Relaxed point defects in NaMgCs13Ge16 (P21/c)

Each is one defect in a periodic cell, named by the atoms that it adds and removes. Nearby atoms may have rearranged, and its site needn't be the most stable one. Unless it was free, the lattice is the bulk crystal's, which may come from another functional.

Ge in place of one Cs atom (Cs25Ge33Mg2Na2, charge -1), relaxed in r2SCAN:
62
Lattice="-0.0576 0 -13.7033 0 -13.7065 0 -13.7127 0 -0.1291" pbc="T T T"
Ge -9.416 -5.944 -13.272
Cs -3.391 -4.271 -13.221
Cs -3.626 -11.229 -13.135
Ge -7.35 -4.324 -12.829
Ge -10.916 -13.118 -12.541
Ge -13.729 -10.89 -12.353
Cs -7.786 -10.383 -11.643
Cs -13.003 -3.094 -11.436
Ge -11.352 -10.84 -11.306
Ge -9.33 -4.396 -11.285
Ge -7.81 -6.405 -11.236
Ge -12.867 -12.864 -10.858
Cs -4.279 -7.431 -10.57
Cs -2.617 -0.481 -10.59
Cs -11.235 -7.424 -10.128
Cs -9.332 -0.92 -9.937
Ge -0.937 -5.942 -9.638
Ge -2.547 -3.995 -9.611
Ge -5.969 -13.177 -9.428
Ge -4.552 -11.104 -9.438
Cs -6.143 -3.487 -9.413
Cs -1.004 -9.917 -9.083
Ge -0.641 -3.976 -7.926
Ge -6.477 -11.101 -7.842
Cs -10.225 -11.082 -7.703
Ge -2.655 -5.645 -7.692
Cs -10.294 -4.459 -7.566
Ge -4.319 -12.618 -7.425
Mg -6.908 -13.639 -6.861
Na -0.054 -6.746 -6.882
Cs -13.721 -13.702 -6.821
Cs -3.801 -8.97 -6.281
Ge -11.138 -7.873 -6.286
Cs -3.678 -2.462 -6.29
Ge -9.551 -0.858 -6.26
Ge -7.488 -2.516 -6.08
Ge -13.163 -9.493 -5.956
Cs -12.951 -3.664 -4.501
Ge -9.348 -2.54 -4.394
Cs -7.656 -10.328 -4.299
Ge -11.197 -9.499 -4.33
Ge -12.771 -7.53 -4.288
Ge -7.797 -0.561 -4.311
Cs -2.43 -6.11 -3.672
Cs -4.376 -12.965 -3.55
Cs -9.306 -6.395 -3.395
Cs -11.018 -12.971 -3.191
Ge -0.885 -0.587 -2.881
Ge -2.488 -2.552 -2.787
Ge -5.793 -7.298 -2.713
Cs -0.735 -10.52 -2.57
Ge -4.249 -9.282 -2.629
Cs -6.113 -3.464 -2.586
Ge -0.5 -2.533 -1.192
Ge -6.235 -9.344 -1.102
Ge -2.512 -0.901 -0.863
Ge -4.159 -7.719 -0.672
Cs -10.143 -2.462 -0.745
Cs -12.478 -7.749 -0.482
Ge -11.652 -11.175 -0.174
Na -13.603 -13.569 -0.13
Mg -6.779 -6.86 -0.116

Ge in place of one Cs atom (Cs25Ge33Mg2Na2, charge -3), relaxed in r2SCAN:
62
Lattice="-0.0576 0 -13.7033 0 -13.7065 0 -13.7127 0 -0.1291" pbc="T T T"
Mg -6.918 -6.809 -13.713
Cs -0.378 -7.117 -13.646
Ge -11.247 -12.565 -13.322
Ge -9.551 -5.903 -13.301
Cs -3.723 -4.254 -13.008
Cs -3.56 -11.671 -12.917
Ge -13.207 -10.893 -12.91
Ge -7.567 -4.182 -12.94
Cs -13.227 -3.041 -11.527
Ge -11.188 -10.951 -11.353
Ge -9.552 -4.241 -11.407
Ge -12.825 -12.88 -11.278
Cs -7.606 -10.089 -11.202
Ge -7.916 -6.148 -11.211
Cs -9.44 -0.555 -10.515
Cs -11.221 -7.454 -10.171
Cs -4.564 -7.529 -10.111
Ge -1.047 -6.217 -9.831
Ge -6.089 -13.039 -9.609
Ge -2.584 -4.195 -9.569
Cs -6.113 -3.112 -9.521
Cs -0.693 -10.048 -9.35
Ge -4.33 -11.265 -9.337
Cs -1.309 -0.532 -8.566
Ge -0.489 -4.308 -8.16
Ge -6.348 -11.089 -7.831
Ge -2.515 -5.884 -7.679
Cs -10.249 -4.477 -7.701
Cs -10.32 -11.307 -7.632
Ge -4.453 -12.943 -7.481
Mg -6.981 -13.704 -7.023
Na -13.625 -6.88 -7.038
Ge -9.478 -1.099 -6.625
Ge -10.935 -7.813 -6.26
Cs -3.472 -2.573 -6.106
Cs -2.966 -9.999 -5.988
Ge -7.364 -2.591 -6.016
Ge -12.941 -9.481 -5.943
Ge -1.196 -13.453 -5.072
Cs -13.162 -3.296 -4.872
Ge -9.437 -2.554 -4.585
Ge -7.993 -0.503 -4.493
Cs -7.418 -10.225 -4.449
Ge -10.996 -9.478 -4.355
Ge -12.596 -7.5 -4.251
Cs -11.515 -13.104 -3.867
Cs -2.471 -6.35 -3.842
Cs -4.546 -13.181 -3.512
Cs -9.264 -6.143 -3.48
Ge -1.297 -0.838 -2.879
Cs -0.655 -10.626 -2.651
Cs -6.235 -3.397 -2.577
Ge -2.689 -3.017 -2.593
Ge -5.784 -7.346 -2.469
Ge -4.262 -9.353 -2.373
Ge -0.592 -2.773 -1.226
Cs -10.436 -2.332 -0.964
Cs -10.061 -9.393 -0.864
Ge -6.272 -9.418 -0.876
Ge -2.758 -1.215 -0.808
Ge -4.227 -7.818 -0.368
Na -0.164 -0.003 -0.119

Ge in place of one Cs atom (Cs25Ge33Mg2Na2, charge -5), loosely relaxed in r2SCAN:
62
Lattice="-0.0576 0 -13.7033 0 -13.7065 0 -13.7127 0 -0.1291" pbc="T T T"
Ge -9.914 -5.812 -13.292
Cs -3.738 -4.102 -13.223
Cs -3.683 -11.248 -13.099
Ge -7.663 -4.558 -13.148
Ge -10.92 -12.594 -12.819
Ge -12.884 -10.892 -12.562
Ge -8.059 -6.594 -11.684
Cs -7.502 -10.469 -11.438
Cs -12.992 -3.113 -11.395
Ge -9.426 -4.369 -11.251
Ge -12.742 -12.966 -10.976
Ge -11.064 -11.086 -10.774
Cs -2.432 -0.576 -10.726
Cs -4.483 -7.429 -10.476
Cs -11.264 -7.51 -10.149
Cs -9.349 -0.658 -10.059
Ge -1.028 -5.943 -9.656
Ge -2.637 -3.995 -9.695
Cs -6.291 -3.623 -9.65
Ge -5.73 -13.442 -9.519
Ge -4.327 -11.333 -9.474
Cs -0.861 -9.855 -9.358
Ge -6.321 -11.354 -7.985
Ge -0.793 -3.979 -7.935
Ge -2.833 -5.626 -7.781
Cs -10.631 -4.426 -7.668
Ge -4.182 -12.817 -7.449
Mg -6.818 -0.13 -6.963
Cs -9.56 -10.779 -6.756
Na -0.38 -6.765 -6.843
Cs -13.675 -13.185 -6.614
Ge -7.592 -2.805 -6.323
Cs -3.717 -2.475 -6.264
Ge -9.496 -0.933 -6.313
Ge -11.542 -7.858 -6.187
Cs -4.215 -9.224 -5.976
Ge -13.603 -9.446 -5.849
Cs -13.06 -3.701 -4.462
Ge -9.372 -2.721 -4.531
Ge -7.607 -0.924 -4.461
Ge -11.616 -9.431 -4.215
Ge -13.21 -7.464 -4.208
Ge -7.51 -10.114 -3.765
Cs -2.883 -6.183 -3.665
Cs -4.655 -12.68 -3.503
Cs -9.402 -6.613 -3.531
Ge -6.213 -8.007 -3.092
Cs -10.097 -12.507 -3
Ge -0.783 -0.62 -2.863
Cs -6.228 -3.979 -2.822
Ge -2.526 -2.486 -2.746
Cs -0.776 -10.495 -2.218
Ge -4.095 -9.168 -2.189
Ge -6.46 -10.028 -1.483
Ge -0.587 -2.556 -1.091
Ge -2.469 -0.765 -0.891
Cs -10.236 -2.384 -0.796
Cs -9.894 -9.297 -0.711
Mg -6.003 -7.463 -0.403
Ge -3.342 -7.687 -0.255
Na -13.462 -13.558 -0.171
Cs -13.6 -6.846 -0.151

Ge in place of one Cs atom (Cs25Ge33Mg2Na2, charge -2, atomic moments summing to 0.4 μB), relaxed in r2SCAN:
62
Lattice="-0.0576 0 -13.7033 0 -13.7065 0 -13.7127 0 -0.1291" pbc="T T T"
Mg -6.904 -6.81 -13.719
Cs -0.366 -7.144 -13.638
Ge -11.242 -12.571 -13.314
Ge -9.544 -5.898 -13.308
Cs -3.718 -4.246 -13.025
Cs -3.546 -11.638 -12.901
Ge -13.2 -10.901 -12.902
Ge -7.551 -4.192 -12.938
Cs -13.206 -3.106 -11.547
Ge -9.533 -4.25 -11.402
Ge -12.813 -12.888 -11.262
Ge -11.185 -10.959 -11.343
Cs -7.602 -10.112 -11.199
Ge -7.914 -6.168 -11.22
Cs -9.431 -0.555 -10.515
Cs -11.221 -7.463 -10.178
Cs -4.57 -7.52 -10.135
Ge -1.051 -6.207 -9.828
Ge -6.031 -13.062 -9.583
Ge -2.599 -4.195 -9.586
Cs -6.146 -3.127 -9.555
Cs -0.709 -10.024 -9.364
Ge -4.331 -11.233 -9.323
Cs -1.327 -0.541 -8.657
Ge -0.512 -4.29 -8.157
Ge -6.352 -11.09 -7.823
Ge -2.525 -5.886 -7.692
Cs -10.214 -4.501 -7.698
Cs -10.299 -11.282 -7.641
Ge -4.44 -12.905 -7.463
Mg -6.982 -13.684 -7.008
Na -13.63 -6.866 -7.036
Ge -9.479 -1.087 -6.61
Ge -10.982 -7.85 -6.246
Cs -3.554 -2.614 -6.236
Cs -3.026 -9.917 -5.997
Ge -7.365 -2.576 -6.025
Ge -12.984 -9.507 -5.936
Ge -1.207 -13.515 -5.04
Cs -13.129 -3.335 -4.87
Ge -9.424 -2.563 -4.579
Ge -7.984 -0.508 -4.482
Cs -7.443 -10.215 -4.44
Ge -11.037 -9.505 -4.336
Ge -12.649 -7.541 -4.236
Cs -11.493 -13.127 -3.853
Cs -2.48 -6.317 -3.848
Cs -4.58 -13.126 -3.466
Cs -9.294 -6.174 -3.478
Ge -1.199 -0.754 -2.776
Ge -2.665 -2.867 -2.697
Cs -0.667 -10.633 -2.609
Cs -6.249 -3.428 -2.595
Ge -5.782 -7.351 -2.486
Ge -4.247 -9.348 -2.384
Ge -0.625 -2.815 -1.252
Cs -10.048 -9.4 -0.851
Ge -6.239 -9.409 -0.866
Cs -10.393 -2.333 -0.948
Ge -2.758 -1.2 -0.803
Ge -4.198 -7.792 -0.395
Na -0.146 -0.037 -0.045

Ge in place of one Cs atom (Cs25Ge33Mg2Na2, charge -4, atomic moments summing to 0.4 μB), loosely relaxed in r2SCAN:
62
Lattice="-0.0576 0 -13.7033 0 -13.7065 0 -13.7127 0 -0.1291" pbc="T T T"
Cs -13.72 -6.879 -13.778
Ge -9.696 -5.949 -13.321
Cs -3.661 -4.103 -13.188
Cs -3.693 -11.217 -13.105
Ge -7.535 -4.539 -13.07
Ge -10.983 -12.667 -12.863
Ge -12.924 -10.948 -12.573
Ge -7.936 -6.562 -11.528
Cs -7.476 -10.418 -11.446
Cs -12.965 -3.125 -11.39
Ge -9.405 -4.431 -11.292
Ge -12.742 -12.995 -10.96
Ge -11.045 -11.126 -10.84
Cs -2.46 -0.608 -10.767
Cs -4.389 -7.462 -10.418
Cs -9.299 -0.716 -10.154
Cs -11.171 -7.568 -10.133
Ge -2.542 -4.031 -9.678
Ge -0.928 -5.973 -9.627
Cs -6.225 -3.643 -9.577
Ge -5.74 -13.421 -9.523
Ge -4.303 -11.336 -9.455
Cs -0.812 -9.889 -9.34
Ge -6.303 -11.344 -7.968
Ge -0.696 -4 -7.921
Ge -2.732 -5.642 -7.75
Cs -10.526 -4.52 -7.661
Ge -4.183 -12.84 -7.446
Mg -6.827 -0.131 -6.97
Cs -13.663 -13.374 -6.875
Cs -9.619 -10.85 -6.834
Na -0.336 -6.845 -6.832
Ge -9.539 -0.987 -6.419
Cs -3.682 -2.505 -6.27
Ge -11.484 -7.892 -6.157
Ge -7.566 -2.75 -6.242
Cs -4.224 -9.123 -5.985
Ge -13.493 -9.543 -5.841
Cs -13.089 -3.727 -4.498
Ge -9.423 -2.675 -4.54
Ge -7.767 -0.778 -4.473
Ge -11.547 -9.453 -4.181
Ge -13.166 -7.517 -4.204
Ge -7.505 -9.894 -3.808
Cs -2.824 -6.135 -3.597
Cs -4.787 -12.587 -3.483
Cs -9.423 -6.506 -3.51
Cs -10.67 -12.794 -3.134
Ge -6.192 -7.799 -3.043
Ge -0.812 -0.607 -2.919
Cs -6.206 -3.779 -2.761
Ge -2.541 -2.478 -2.782
Cs -0.847 -10.441 -2.233
Ge -4.174 -9.083 -2.169
Ge -6.525 -9.816 -1.444
Ge -0.603 -2.533 -1.131
Ge -2.518 -0.748 -0.948
Cs -9.981 -9.426 -0.781
Cs -10.212 -2.451 -0.763
Mg -6.132 -7.275 -0.301
Na -13.568 -13.559 -0.165
Ge -3.457 -7.636 -0.191

Ge in place of one Na atom (Cs26Ge33Mg2Na, charge +3), relaxed in r2SCAN:
62
Lattice="-0.0576 0 -13.7033 0 -13.7065 0 -13.7127 0 -0.1291" pbc="T T T"
Ge -11.336 -12.92 -13.309
Ge -9.605 -5.983 -13.291
Cs -3.779 -4.257 -13.058
Ge -13.421 -11.194 -13.003
Cs -3.55 -11.185 -12.995
Ge -7.554 -4.334 -12.891
Ge -11.505 -11.327 -11.41
Ge -13.091 -13.229 -11.265
Ge -7.949 -6.397 -11.261
Ge -9.496 -4.418 -11.314
Cs -7.499 -10.236 -11.193
Cs -12.988 -3.23 -11.231
Cs -2.745 -0.744 -10.5
Cs -4.481 -7.484 -10.315
Cs -9.254 -0.762 -10.324
Cs -11.188 -7.551 -10.05
Ge -0.947 -6.112 -9.64
Ge -2.608 -4.205 -9.589
Ge -5.893 -13.19 -9.423
Cs -6.274 -3.571 -9.398
Ge -4.313 -11.232 -9.349
Cs -0.839 -9.928 -9.286
Ge -0.677 -4.13 -7.926
Ge -6.251 -11.149 -7.763
Ge -2.638 -5.84 -7.664
Cs -10.278 -4.475 -7.625
Cs -10.033 -11.048 -7.535
Ge -4.22 -12.813 -7.388
Na -0.03 -6.856 -6.853
Mg -6.886 0 -6.918
Cs -0.034 0 -6.853
Ge -9.552 -0.894 -6.449
Cs -3.741 -2.66 -6.301
Cs -3.495 -9.231 -6.211
Ge -11.133 -7.867 -6.17
Ge -7.52 -2.557 -6.073
Ge -13.095 -9.578 -5.909
Cs -12.933 -3.78 -4.551
Ge -9.459 -2.475 -4.488
Cs -7.499 -10.135 -4.439
Ge -7.88 -0.516 -4.413
Ge -11.164 -9.503 -4.246
Ge -12.825 -7.595 -4.195
Cs -2.584 -6.156 -3.785
Cs -4.52 -12.945 -3.513
Cs -9.291 -6.224 -3.521
Cs -11.03 -12.964 -3.336
Cs -0.787 -10.479 -2.611
Ge -5.822 -7.31 -2.574
Cs -6.274 -3.469 -2.642
Ge -0.683 -0.48 -2.574
Ge -4.277 -9.29 -2.521
Ge -2.269 -2.383 -2.431
Ge -6.221 -9.375 -0.947
Cs -9.994 -9.453 -0.779
Cs -10.226 -2.527 -0.843
Ge -0.352 -2.518 -0.838
Ge -4.169 -7.727 -0.542
Ge -2.437 -0.793 -0.529
Mg -6.858 -6.855 -0.066
Cs -0.002 -6.86 -0.004
Ge -0.002 -0.002 -0.003

Ge in place of one Na atom (Cs26Ge33Mg2Na, charge -1, atomic moments summing to 0.7 μB), loosely relaxed in r2SCAN:
62
Lattice="-0.0576 0 -13.7033 0 -13.7065 0 -13.7127 0 -0.1291" pbc="T T T"
Ge -13.767 -13.673 -13.796
Ge -9.599 -5.96 -13.266
Cs -3.74 -4.181 -13.219
Cs -3.266 -11.308 -13.086
Ge -11.179 -12.686 -12.968
Ge -7.575 -4.283 -12.933
Ge -13.099 -11.004 -12.707
Cs -13.095 -2.983 -11.446
Ge -7.915 -6.326 -11.256
Ge -9.493 -4.361 -11.318
Cs -7.506 -10.296 -11.215
Ge -12.83 -12.931 -11.016
Ge -11.108 -10.974 -10.984
Cs -2.543 -0.66 -10.758
Cs -4.396 -7.503 -10.44
Cs -9.343 -0.587 -10.315
Cs -11.161 -7.522 -10.04
Ge -0.92 -6.082 -9.721
Ge -2.595 -4.177 -9.664
Cs -6.25 -3.441 -9.46
Ge -5.829 -13.225 -9.416
Ge -4.276 -11.246 -9.357
Cs -0.67 -9.956 -9.326
Ge -0.661 -4.117 -8.007
Ge -6.227 -11.161 -7.776
Ge -2.621 -5.832 -7.747
Cs -10.426 -4.401 -7.632
Cs -10.078 -11.056 -7.49
Ge -4.19 -12.815 -7.381
Mg -6.894 -13.702 -6.917
Na -0.033 -6.847 -6.851
Cs -0.051 -13.695 -6.843
Ge -9.6 -0.886 -6.455
Cs -3.708 -2.644 -6.343
Cs -3.364 -9.294 -6.205
Ge -11.159 -7.869 -6.094
Ge -7.56 -2.536 -6.059
Ge -13.125 -9.578 -5.828
Cs -13.117 -3.735 -4.509
Ge -9.51 -2.453 -4.478
Cs -7.537 -10.258 -4.375
Ge -7.964 -0.471 -4.419
Ge -11.19 -9.52 -4.173
Ge -12.858 -7.611 -4.119
Cs -2.621 -6.179 -3.798
Cs -4.447 -13.109 -3.519
Cs -9.383 -6.194 -3.404
Cs -11.26 -13.044 -3.08
Ge -2.68 -2.73 -2.852
Ge -0.98 -0.767 -2.836
Ge -5.869 -7.373 -2.584
Cs -6.276 -3.393 -2.617
Ge -4.291 -9.338 -2.521
Cs -0.694 -10.706 -2.389
Ge -0.68 -2.676 -1.139
Ge -6.207 -9.417 -0.905
Ge -2.611 -1.016 -0.879
Cs -10.52 -2.393 -0.751
Cs -10.036 -9.517 -0.623
Ge -4.183 -7.739 -0.574
Mg -6.863 -6.849 -0.069
Cs -0.001 -6.84 -0.005

Ge in place of one Na atom (Cs26Ge33Mg2Na, charge +2, atomic moments summing to 0.5 μB), relaxed in r2SCAN:
62
Lattice="-0.0576 0 -13.7033 0 -13.7065 0 -13.7127 0 -0.1291" pbc="T T T"
Ge -9.604 -5.977 -13.294
Ge -11.278 -12.819 -13.168
Cs -3.766 -4.243 -13.077
Cs -3.477 -11.226 -13.024
Ge -13.286 -11.119 -12.881
Ge -7.563 -4.321 -12.899
Ge -7.949 -6.383 -11.262
Ge -9.506 -4.409 -11.32
Cs -13.029 -3.167 -11.287
Ge -12.984 -13.103 -11.176
Ge -11.346 -11.19 -11.248
Cs -7.519 -10.252 -11.202
Cs -2.684 -0.717 -10.561
Cs -4.468 -7.489 -10.336
Cs -9.271 -0.734 -10.332
Cs -11.197 -7.55 -10.056
Ge -0.952 -6.102 -9.651
Ge -2.61 -4.189 -9.593
Ge -5.879 -13.2 -9.425
Ge -4.311 -11.233 -9.357
Cs -6.269 -3.549 -9.401
Cs -0.807 -9.94 -9.299
Ge -0.674 -4.126 -7.936
Ge -6.25 -11.15 -7.772
Ge -2.641 -5.831 -7.672
Cs -10.313 -4.467 -7.629
Cs -10.048 -11.06 -7.545
Ge -4.216 -12.809 -7.388
Na -0.031 -6.856 -6.854
Mg -6.886 -0.001 -6.918
Cs -0.033 0 -6.854
Ge -9.557 -0.898 -6.448
Cs -3.725 -2.649 -6.291
Cs -3.46 -9.24 -6.207
Ge -11.131 -7.876 -6.163
Ge -7.523 -2.558 -6.064
Ge -13.097 -9.582 -5.901
Cs -12.966 -3.768 -4.54
Ge -9.462 -2.475 -4.48
Cs -7.504 -10.157 -4.435
Ge -7.894 -0.509 -4.411
Ge -11.162 -9.519 -4.243
Ge -12.822 -7.607 -4.185
Cs -2.576 -6.158 -3.78
Cs -4.502 -12.974 -3.505
Cs -9.305 -6.219 -3.499
Cs -11.09 -12.993 -3.277
Ge -0.788 -0.608 -2.662
Cs -0.745 -10.544 -2.553
Ge -5.823 -7.325 -2.572
Cs -6.254 -3.454 -2.633
Ge -2.428 -2.518 -2.589
Ge -4.267 -9.299 -2.515
Ge -0.488 -2.591 -0.956
Ge -6.211 -9.387 -0.937
Cs -10.007 -9.467 -0.76
Cs -10.299 -2.485 -0.813
Ge -2.494 -0.889 -0.669
Ge -4.169 -7.732 -0.54
Mg -6.858 -6.854 -0.066
Cs -0.003 -6.858 -0.003
Ge 0 -0.002 -0.002

Ge in place of one Na atom (Cs26Ge33Mg2Na, charge -2, atomic moments summing to 0.5 μB), relaxed in r2SCAN:
62
Lattice="-0.0576 0 -13.7033 0 -13.7065 0 -13.7127 0 -0.1291" pbc="T T T"
Ge -13.759 -13.66 -13.787
Ge -9.587 -5.979 -13.253
Cs -3.733 -4.183 -13.209
Cs -3.274 -11.277 -13.097
Ge -11.162 -12.756 -12.947
Ge -7.56 -4.29 -12.91
Ge -13.098 -11.057 -12.701
Cs -13.074 -2.974 -11.469
Ge -9.476 -4.395 -11.294
Cs -7.468 -10.282 -11.229
Ge -7.871 -6.338 -11.23
Ge -12.777 -12.945 -10.956
Ge -11.076 -10.987 -11.008
Cs -2.516 -0.62 -10.795
Cs -4.355 -7.499 -10.468
Cs -9.28 -0.617 -10.302
Cs -11.153 -7.503 -10.048
Ge -0.89 -6.052 -9.713
Ge -2.565 -4.148 -9.65
Ge -5.813 -13.235 -9.414
Ge -4.275 -11.244 -9.358
Cs -6.227 -3.466 -9.434
Cs -0.681 -9.939 -9.336
Ge -0.638 -4.094 -7.982
Ge -6.233 -11.167 -7.784
Ge -2.604 -5.81 -7.745
Cs -10.428 -4.41 -7.618
Cs -10.081 -11.077 -7.492
Ge -4.193 -12.812 -7.377
Mg -6.894 -13.7 -6.917
Cs -0.053 -13.696 -6.844
Na -0.029 -6.846 -6.849
Ge -9.597 -0.885 -6.459
Cs -3.705 -2.624 -6.345
Cs -3.364 -9.285 -6.221
Ge -11.17 -7.894 -6.096
Ge -7.553 -2.526 -6.052
Ge -13.146 -9.6 -5.854
Cs -13.107 -3.748 -4.494
Ge -9.509 -2.453 -4.478
Cs -7.56 -10.235 -4.403
Ge -7.977 -0.459 -4.422
Ge -11.218 -9.553 -4.188
Ge -12.882 -7.638 -4.128
Cs -2.633 -6.2 -3.795
Cs -4.508 -13.078 -3.53
Cs -9.421 -6.199 -3.378
Cs -11.29 -13.087 -3.043
Ge -1.036 -0.753 -2.897
Ge -2.71 -2.72 -2.83
Ge -5.918 -7.362 -2.608
Cs -6.313 -3.407 -2.604
Ge -4.312 -9.304 -2.546
Cs -0.715 -10.709 -2.366
Ge -0.687 -2.614 -1.141
Ge -6.222 -9.412 -0.925
Ge -2.633 -0.956 -0.9
Cs -10.513 -2.429 -0.743
Cs -10.043 -9.521 -0.633
Ge -4.196 -7.722 -0.588
Mg -6.863 -6.85 -0.068
Cs -0.005 -6.842 -0.001

Ge in place of one Mg atom (Cs26Ge33MgNa2, charge -2), relaxed in r2SCAN:
62
Lattice="-0.0576 0 -13.7033 0 -13.7065 0 -13.7127 0 -0.1291" pbc="T T T"
Ge -9.585 -5.98 -13.258
Cs -3.443 -11.291 -13.114
Cs -3.788 -4.151 -13.144
Ge -11.108 -12.734 -12.95
Ge -7.559 -4.307 -12.889
Ge -13.055 -10.994 -12.705
Ge -9.486 -4.398 -11.286
Cs -13.039 -3.064 -11.344
Cs -7.417 -10.318 -11.178
Ge -7.901 -6.354 -11.235
Ge -11.105 -11.058 -11.055
Ge -12.795 -12.943 -10.976
Cs -2.55 -0.578 -10.673
Cs -4.438 -7.422 -10.357
Cs -9.238 -0.603 -10.111
Cs -11.169 -7.557 -10.048
Ge -0.937 -6.04 -9.664
Ge -4.135 -11.019 -9.567
Ge -2.599 -4.116 -9.612
Ge -5.647 -13.152 -9.419
Cs -6.312 -3.195 -9.379
Cs -0.703 -9.955 -9.321
Ge -0.655 -4.062 -7.96
Ge -6.01 -11.145 -7.767
Ge -2.619 -5.751 -7.683
Ge -3.967 -12.683 -7.549
Cs -10.404 -4.485 -7.537
Cs -9.908 -11.196 -7.443
Cs -13.737 0 -6.984
Na -0.029 -6.855 -6.851
Ge -6.892 -0.012 -6.921
Cs -3.857 -2.517 -6.392
Cs -3.372 -9.225 -6.302
Ge -9.798 -1.034 -6.304
Ge -11.149 -7.956 -6.154
Ge -7.758 -2.576 -6.072
Ge -13.111 -9.644 -5.869
Cs -7.448 -10.504 -4.462
Cs -13.057 -3.75 -4.514
Ge -8.114 -0.533 -4.444
Ge -9.621 -2.67 -4.262
Ge -11.161 -9.587 -4.223
Ge -12.825 -7.665 -4.167
Cs -2.594 -6.15 -3.789
Cs -4.515 -13.101 -3.739
Cs -9.321 -6.28 -3.486
Cs -11.206 -13.124 -3.158
Ge -0.957 -0.767 -2.856
Ge -2.654 -2.646 -2.783
Ge -5.861 -7.348 -2.601
Cs -6.347 -3.371 -2.65
Cs -0.723 -10.643 -2.485
Ge -4.28 -9.307 -2.549
Ge -0.711 -2.717 -1.127
Ge -6.209 -9.396 -0.949
Ge -2.653 -0.97 -0.888
Cs -9.977 -9.553 -0.691
Cs -10.337 -2.423 -0.719
Ge -4.18 -7.727 -0.577
Mg -6.854 -6.851 -0.067
Na -13.708 -0.003 -0.129
Cs 0 -6.85 -0.004

Ge in place of one Mg atom (Cs26Ge33MgNa2, charge -1, atomic moments summing to 0.4 μB), relaxed in r2SCAN:
62
Lattice="-0.0576 0 -13.7033 0 -13.7065 0 -13.7127 0 -0.1291" pbc="T T T"
Ge -9.58 -5.975 -13.252
Cs -3.429 -11.267 -13.112
Cs -3.762 -4.17 -13.147
Ge -11.111 -12.734 -12.966
Ge -7.552 -4.306 -12.886
Ge -13.062 -11.002 -12.707
Cs -13.036 -3.082 -11.352
Ge -9.479 -4.394 -11.283
Cs -7.461 -10.287 -11.211
Ge -7.899 -6.352 -11.232
Ge -11.11 -11.065 -11.063
Ge -12.794 -12.957 -10.985
Cs -2.553 -0.608 -10.663
Cs -4.413 -7.42 -10.382
Cs -9.275 -0.618 -10.156
Cs -11.173 -7.558 -10.066
Ge -0.934 -6.045 -9.658
Ge -2.595 -4.125 -9.61
Ge -4.153 -11.037 -9.539
Ge -5.69 -13.117 -9.442
Cs -6.288 -3.28 -9.406
Cs -0.676 -9.953 -9.327
Ge -0.654 -4.064 -7.959
Ge -6.056 -11.133 -7.805
Ge -2.617 -5.758 -7.676
Cs -10.416 -4.486 -7.576
Ge -4.037 -12.694 -7.533
Cs -9.961 -11.174 -7.477
Na -13.739 -6.853 -6.982
Cs -13.74 0 -6.984
Ge -6.889 -0.012 -6.922
Cs -3.805 -2.537 -6.358
Cs -3.355 -9.223 -6.264
Ge -9.728 -1.021 -6.312
Ge -11.147 -7.948 -6.16
Ge -7.713 -2.588 -6.032
Ge -13.11 -9.641 -5.874
Cs -13.084 -3.751 -4.507
Cs -7.474 -10.419 -4.434
Ge -8.065 -0.581 -4.412
Ge -9.608 -2.661 -4.292
Ge -11.166 -9.579 -4.225
Ge -12.828 -7.66 -4.175
Cs -2.59 -6.148 -3.773
Cs -4.479 -13.084 -3.693
Cs -9.347 -6.282 -3.459
Cs -11.206 -13.095 -3.172
Ge -2.651 -2.639 -2.774
Ge -0.963 -0.75 -2.847
Ge -4.287 -9.31 -2.554
Ge -5.864 -7.349 -2.605
Cs -6.302 -3.406 -2.62
Cs -0.727 -10.622 -2.478
Ge -0.703 -2.706 -1.126
Ge -6.216 -9.396 -0.953
Ge -2.651 -0.97 -0.872
Cs -10.003 -9.533 -0.688
Cs -10.349 -2.443 -0.721
Ge -4.185 -7.731 -0.584
Mg -6.854 -6.851 -0.067
Na -13.709 -0.002 -0.129
Cs 0.001 -6.85 -0.004
